Relaxed structures from a DFT study of interstitial H in amorphous In-Sn oxide (In:Sn = 9:1)

They can include metastable forms and reference structures, such as a clean host or a free molecule. Learned potentials proposed many of the starting structures, and made any amorphous part.

A periodic cell (HIn54O93Sn6, charge -1), relaxed in r2SCAN:
154
Lattice="12.5471 0 0 0 12.5471 0 0 0 12.5471" pbc="T T T"
In 4.935 4.636 0.201
Sn 10.827 5.007 0.247
O 2.059 11.198 0.385
O 11.591 0.091 0.462
In 3.806 1.651 0.666
O 12.427 3.747 0.864
O 1.651 1.374 1.067
O 7.047 4.835 1.135
O 11.888 6.552 1.191
O 7.851 1.738 1.261
O 9.383 7.934 1.333
O 9.311 11.198 1.254
In 5.036 11.267 1.299
O 6.405 7.877 1.429
Sn 1.545 9.481 1.48
O 3.739 9.514 1.451
In 7.927 9.492 1.479
O 12.061 9.739 1.471
In 1.253 5.904 1.575
O 4.149 5.869 1.75
In 12.051 1.885 1.752
O 4.839 3.14 1.774
O 9.733 4.912 1.944
In 8.064 6.38 2.117
Sn 11.145 11.492 2.178
O 4.073 0.263 2.329
O 2.005 7.723 2.339
O 6.773 11.166 2.356
In 6.878 3.19 2.488
In 11.078 8.028 2.548
In 8.211 0.221 2.607
In 4.547 7.831 2.553
O 10.266 0.737 2.838
In 2.068 12.495 2.791
O 0.066 0.147 3.126
O 1.649 10.472 3.214
In 3.831 4.549 3.365
O 1.653 5.232 3.499
O 11.931 2.91 3.553
O 8.137 9.219 3.559
O 6.654 1.461 3.772
O 10.818 10.304 3.756
O 2.966 2.656 3.909
In 10.287 4.327 3.884
O 8.261 3.723 4.036
O 7.235 6.483 4.134
O 10.081 6.718 4.051
O 12.486 8.097 4.167
In 4.607 1.176 4.264
O 3.865 6.744 4.341
O 4.958 9.194 4.325
O 5.53 4.073 4.473
In 1.843 7.225 4.485
In 6.752 10.505 4.484
In 0.193 10.213 4.736
O 8.42 12.199 4.678
In 11.566 1.111 4.831
In 1.143 3.64 4.799
O 2.795 12.415 4.791
In 8.567 7.926 5.103
O 11.724 4.724 5.43
Sn 7.212 4.908 5.423
O 5.449 11.848 5.368
In 7.986 1.667 5.484
In 3.723 10.569 5.593
O 10.005 2.227 5.668
In 11.447 6.839 5.703
In 9.737 10.875 5.654
O 1.887 9.495 5.81
O 0.639 1.987 5.938
O 11.704 11.761 5.89
In 4.895 7.497 6
O 10.411 8.791 6.043
O 2.722 4.506 6.102
O 7.895 9.892 6.167
O 4.53 1.63 6.322
O 9.072 5.046 6.339
O 0.914 6.841 6.369
In 4.608 3.697 6.541
In 2.4 0.963 6.57
O 6.958 3.238 6.575
O 5.649 5.667 6.764
O 7.701 7.356 6.925
In 10.773 3.679 7.054
O 5.118 9.343 7.066
O 7.525 0.849 7.415
O 3.516 11.782 7.439
O 3.28 7.447 7.46
In 5.558 12.502 7.45
In 1.321 8.508 7.611
In 2.133 5.527 7.806
O 10.878 6.808 7.797
O 9.816 11.078 7.91
In 7.128 9.113 8
O 0.965 0.231 8.09
In 10.351 8.901 8.139
O 2.653 2.365 8.157
O 0.246 4.447 8.158
In 8.793 6.063 8.194
O 11.216 2.011 8.305
O 12.217 9.678 8.396
In 11.696 11.92 8.477
In 6.959 2.774 8.655
O 5.061 3.637 8.669
In 0.694 2.367 8.784
O 6.805 11.072 8.797
In 4.143 8.818 8.919
O 10.2 4.535 9.011
In 8.513 12.427 9.017
In 5.479 5.727 9.223
O 1.01 6.894 9.233
In 2.352 11.661 9.244
O 7.463 4.913 9.32
O 8.828 8.141 9.322
O 2.117 9.443 9.298
O 5.528 0.966 9.422
Sn 11.799 5.83 9.376
O 5.995 7.88 9.367
O 3.417 5.603 9.518
O 8.355 1.957 9.916
In 3.878 2.296 9.88
H 1.814 3.696 9.984
O 4.123 10.74 10
O 10.39 0.166 10.062
In 10.428 2.494 10.229
O 11.322 7.579 10.43
O 0.432 11.387 10.379
In 0.064 9.326 10.583
O 2.683 0.666 10.692
In 5.856 11.672 10.653
O 12.534 2.015 10.87
In 2.339 6.801 10.893
O 3.986 8.045 11.078
O 12.079 4.977 11.151
O 7.902 12.165 11.212
Sn 9.568 8.112 11.329
O 10.603 9.854 11.27
O 6.268 3.267 11.45
O 5.931 5.954 11.399
In 7.819 4.692 11.511
In 1.206 3.644 11.692
In 6.04 8.031 11.735
O 3.494 3.16 11.813
O 9.314 6.165 11.8
In 3.332 9.885 11.773
In 9.92 11.707 11.824
In 0.929 0.246 11.856
In 7.232 1.526 11.877
O 9.661 3.511 11.906
O 7.895 9.014 11.879
O 1.47 8.622 12.048
O 5.527 10.155 12.136
O 5.343 0.388 12.404
O 2.161 5.423 12.383

A periodic cell (HIn54O93Sn6, charge -1), relaxed in HSE06:
154
Lattice="12.5471 0 0 0 12.5471 0 0 0 12.5471" pbc="T T T"
In 4.974 4.623 0.213
Sn 10.83 5.006 0.25
O 2.055 11.181 0.358
O 11.589 0.073 0.453
In 3.811 1.658 0.677
O 12.392 3.7 0.831
O 1.666 1.353 1.061
O 7.06 4.827 1.153
O 11.896 6.522 1.219
O 9.314 11.177 1.248
O 7.838 1.704 1.266
In 5.054 11.274 1.294
O 6.379 7.889 1.444
O 9.356 7.904 1.45
O 3.741 9.53 1.448
Sn 1.547 9.491 1.465
In 7.937 9.465 1.522
O 12.072 9.725 1.469
In 1.277 5.931 1.572
O 4.144 5.862 1.742
In 12.05 1.865 1.752
O 4.867 3.135 1.775
O 9.749 4.898 1.947
In 8.073 6.351 2.137
Sn 11.149 11.478 2.162
O 4.072 0.258 2.326
O 2.009 7.741 2.33
O 6.775 11.157 2.363
In 6.902 3.168 2.485
In 8.216 0.199 2.613
In 4.533 7.846 2.55
In 11.092 8.012 2.56
O 10.267 0.708 2.823
In 2.072 12.493 2.794
O 0.069 0.153 3.092
O 1.633 10.482 3.194
In 3.85 4.547 3.349
O 11.925 2.904 3.546
O 1.657 5.231 3.488
O 8.107 9.233 3.602
O 10.818 10.282 3.722
O 6.651 1.468 3.79
O 2.983 2.68 3.897
In 10.297 4.327 3.882
O 8.269 3.726 4.033
O 7.275 6.468 4.14
O 10.109 6.7 4.087
O 12.498 8.09 4.165
In 4.604 1.18 4.269
O 3.854 6.766 4.332
O 4.938 9.208 4.342
O 5.525 4.095 4.486
In 1.835 7.207 4.473
In 6.739 10.508 4.514
In 0.187 10.205 4.712
O 8.418 12.203 4.678
In 11.568 1.109 4.816
In 1.159 3.634 4.79
O 2.807 12.428 4.785
In 8.584 7.924 5.1
O 11.723 4.708 5.441
Sn 7.215 4.899 5.417
O 5.443 11.851 5.388
In 7.988 1.662 5.493
In 3.715 10.581 5.599
In 9.742 10.877 5.631
O 10.006 2.206 5.673
In 11.461 6.829 5.713
O 1.871 9.532 5.819
O 11.696 11.751 5.813
O 0.658 1.972 5.898
In 4.862 7.497 6.003
O 10.422 8.8 6.023
O 2.72 4.499 6.128
O 7.907 9.913 6.185
O 4.509 1.649 6.317
O 9.055 5.02 6.351
O 0.921 6.857 6.362
In 4.618 3.713 6.536
In 2.39 0.958 6.574
O 6.953 3.237 6.575
O 5.668 5.689 6.744
O 7.755 7.38 6.933
In 10.755 3.68 7.048
O 5.114 9.327 7.07
O 7.508 0.854 7.418
O 3.511 11.797 7.439
O 3.268 7.457 7.458
In 5.543 12.528 7.452
In 1.323 8.523 7.603
In 2.13 5.542 7.81
O 10.883 6.819 7.792
O 9.842 11.098 7.903
In 7.112 9.118 7.987
O 0.931 0.211 8.089
In 10.341 8.91 8.097
O 2.628 2.33 8.178
O 0.27 4.46 8.189
In 8.797 6.058 8.178
O 11.209 2.058 8.318
O 12.205 9.653 8.418
In 11.701 11.881 8.554
In 6.952 2.785 8.654
O 5.06 3.643 8.669
In 0.68 2.361 8.791
O 6.805 11.078 8.798
In 4.141 8.819 8.921
O 10.205 4.567 8.996
In 8.508 12.43 9.003
In 5.485 5.734 9.242
O 1.014 6.905 9.244
In 2.349 11.664 9.236
O 7.463 4.933 9.323
O 8.837 8.169 9.305
O 2.127 9.46 9.265
O 5.509 0.972 9.422
Sn 11.806 5.838 9.372
O 5.988 7.884 9.362
O 3.429 5.632 9.502
O 8.35 1.961 9.897
In 3.861 2.294 9.882
H 1.84 3.694 10.007
O 4.116 10.742 10.004
O 10.37 0.163 10.07
In 10.416 2.503 10.226
O 11.319 7.57 10.43
O 0.426 11.368 10.388
In 0.057 9.307 10.588
In 5.848 11.677 10.643
O 2.66 0.66 10.674
O 12.526 2.01 10.854
In 2.351 6.799 10.888
O 12.059 4.984 11.148
O 3.986 8.051 11.082
O 7.894 12.179 11.202
Sn 9.555 8.113 11.264
O 10.591 9.843 11.267
O 5.939 5.962 11.415
O 6.312 3.281 11.469
In 7.836 4.714 11.508
In 1.175 3.653 11.682
O 3.525 3.157 11.819
O 9.316 6.194 11.831
In 6.033 8.036 11.764
In 3.338 9.888 11.77
In 9.904 11.691 11.823
In 0.93 0.241 11.852
In 7.226 1.523 11.879
O 9.656 3.538 11.882
O 7.907 8.964 11.922
O 1.474 8.622 12.034
O 5.526 10.165 12.127
O 5.336 0.391 12.4
O 2.121 5.428 12.37
